Relaxed surfaces of Cu2CdSiSe3S (Cm)

Miller indices refer to the conventional cell with roughly a = 8.0 Å, b = 8.1 Å, c = 6.7 Å, beta = 126.0°. A slab's termination, or an adsorbate's site, needn't be the most stable one. Unless it was free, the lattice is the bulk crystal's, which may come from another functional.

A (001) slab (3 Cd, 6 Cu, 3 S, 9 Se and 3 Si atoms), relaxed in r2SCAN with the first 11 atoms held:
24
Lattice="5.6632 0 0 -0.0181 5.6632 0 0 0 30.4786" pbc="T T F"
Se 5.491 5.508 11.392
Cu 4.206 1.545 12.556
Cu 1.531 4.211 12.556
Se 2.719 0.188 13.906
Se 0.179 2.72 13.906
Si 1.425 1.429 15.343
Cd 4.305 4.319 15.352
S 0.224 0.225 16.675
Se 2.708 2.716 16.758
Cu 4.411 1.419 17.922
Cu 1.405 4.416 17.922
Cu 1.369 4.228 8.376
Se 5.291 2.831 8.489
Se 3.121 5.613 8.489
Cd 1.433 1.446 9.924
Si 4.204 4.22 9.978
S 2.99 3.018 11.309
Se 5.59 3.059 19.27
Se 3.037 5.59 19.266
Si 4.269 4.281 20.711
Cd 1.474 1.472 20.765
S 3.186 2.986 22.044
Cu 1.517 4.294 22.223
Se 5.39 5.65 22.213

A (010) slab (3 Cd, 6 Cu, 3 S, 9 Se and 3 Si atoms), relaxed in r2SCAN:
24
Lattice="6.6585 0 0 -1.9245 6.4443 0 0 0 26.179" pbc="T T F"
Se 2.437 0.703 7.039
Cu 0.404 0.412 7.934
Se 1.662 4.101 8.891
Si 1.346 6.386 8.943
S 5.364 0.607 9.191
Cd -0.57 3.014 9.502
Se 2.222 0.769 10.849
Cu 4.693 6.425 10.976
Cu 2.145 3.219 11.084
Se 4.499 4.023 11.307
Se 5.786 0.905 13.09
Si 5.697 3.207 13.09
S 1.143 3.742 13.09
Cd 1.395 6.324 13.09
Se 4.499 4.023 14.872
Cu 2.145 3.219 15.095
Cu 4.693 6.425 15.203
Se 2.222 0.769 15.33
Cd -0.57 3.014 16.677
S 5.364 0.607 16.988
Si 1.346 6.386 17.236
Se 1.662 4.101 17.288
Cu 0.404 0.412 18.245
Se 2.437 0.703 19.14

A (001) slab (3 Cd, 6 Cu, 3 S, 9 Se and 3 Si atoms), relaxed in r2SCAN with the first 8 atoms held:
24
Lattice="5.6632 0 0 -0.0181 5.6632 0 0 0 29.1287" pbc="T T F"
Se 5.502 2.98 12.556
Se 2.962 5.512 12.556
Cd 1.443 1.448 14.002
Si 4.208 4.221 13.993
S 3.007 3.016 15.325
Se 5.491 5.508 15.408
Cu 4.206 1.545 16.572
Cu 1.531 4.211 16.572
Se 2.592 0.131 7.177
Se 0.123 2.593 7.177
Cd 4.226 4.239 8.469
Si 1.346 1.35 8.583
S 0.137 0.137 9.967
Se 2.64 2.648 10.044
Cu 4.315 1.349 11.13
Cu 1.335 4.32 11.13
Se 2.707 0.175 17.98
Se 0.167 2.708 17.98
Cd 4.451 4.466 19.423
Si 1.448 1.453 19.6
Cu 4.83 1.83 20.196
Cu 1.815 4.836 20.196
Se 2.77 2.779 21.004
S 0.047 0.047 21.225

A (001) slab (3 Cd, 6 Cu, 3 S, 9 Se and 3 Si atoms), relaxed in r2SCAN with the first 8 atoms held:
24
Lattice="5.6632 0 0 -0.0181 5.6632 0 0 0 29.1287" pbc="T T F"
Se 5.502 2.98 12.556
Se 2.962 5.512 12.556
Cd 1.443 1.448 14.002
Si 4.208 4.221 13.993
S 3.007 3.016 15.325
Se 5.491 5.508 15.408
Cu 4.206 1.545 16.572
Cu 1.531 4.211 16.572
Se 2.59 0.134 7.176
Se 0.126 2.59 7.176
Cd 4.225 4.239 8.458
Si 1.346 1.351 8.584
S 0.135 0.136 9.964
Se 2.641 2.65 10.043
Cu 4.316 1.347 11.134
Cu 1.333 4.32 11.134
Se 2.734 0.161 17.973
Se 0.152 2.735 17.973
Si 1.412 1.417 19.516
Cd 4.39 4.404 19.509
Cu 4.824 1.702 20.277
Cu 1.687 4.829 20.277
Se 2.702 2.71 20.956
S 5.571 5.589 21.378

A (11-2) slab (4 Cd, 8 Cu, 4 S, 12 Se and 4 Si atoms), relaxed in r2SCAN with the first 12 atoms held:
32
Lattice="5.6632 0 0 -2.8191 10.0813 0 0 0 26.168" pbc="T T F"
Cd 1.425 7.507 10.909
Se 2.962 5.383 11.282
Cu 1.326 3.67 11.799
Se 2.629 1.611 11.881
Si -1.473 9.85 12.393
Se -0.179 8.034 12.949
Cu -1.349 5.927 13.219
S 0.127 4.252 13.639
Cd 4.226 2.22 13.924
Se 0.1 0.096 14.297
Cu 1.308 8.464 14.814
Se 2.611 6.405 14.895
S 3.123 4.685 7.604
Se 3.243 0.489 7.78
Cu 1.493 5.956 8.128
Cd 1.893 2.548 8.425
Se -0.321 7.056 8.876
Cu -1.092 9.71 9.218
Si -1.413 5.074 9.379
Se -0.202 3.19 9.939
Cu 4.033 1.063 9.957
S 2.93 9.604 10.652
Si 1.31 4.584 15.423
Se 2.544 2.691 15.917
Cu 1.257 0.66 16.368
S 0.022 9.071 16.596
Cd -1.436 6.85 17.011
Cu 4.519 2.958 17.098
Se 0.2 4.858 17.389
Si 1.753 9.242 17.784
Se -0.2 1.134 18.215
Se 2.526 7.548 18.905

A (111) slab (4 Cd, 8 Cu, 4 S, 12 Se and 4 Si atoms), relaxed in r2SCAN with the first 12 atoms held:
32
Lattice="5.6632 0 0 -2.7649 10.0142 0 0 0 26.1782" pbc="T T F"
S 3.043 9.222 11.226
Cu 1.344 1.119 11.49
Se -0.143 2.987 11.903
Cd 1.461 5.056 12.303
Se -0.136 7.162 12.631
Cu 1.567 8.881 12.919
Se 2.98 0.85 13.259
Si 4.226 2.709 13.781
S 3.025 4.44 14.26
Cu -1.439 6.351 14.525
Se 2.737 8.22 14.937
Cd 1.443 0.275 15.337
Se 0.052 0.569 7.26
S 0.136 4.169 7.94
Si 0.825 2.265 8.383
Se -0.246 7.786 8.785
Cu 1.081 5.84 9.043
Cd 1.41 9.748 9.22
Se 2.669 2.024 9.65
Cu 4.586 3.674 9.762
Se 3.069 5.599 10.25
Si -1.391 7.518 10.727
Se -0.093 2.435 15.629
Cu 1.868 4.022 16.184
Se 0.255 6.054 16.288
Si 1.423 7.974 16.821
Cu 3.767 2.014 17.085
S 0.358 9.821 17.262
Cd 3.853 5.432 17.821
Cu -1.353 8.882 18.11
Se 2.477 3.384 18.383
Se 2.57 7.624 18.777
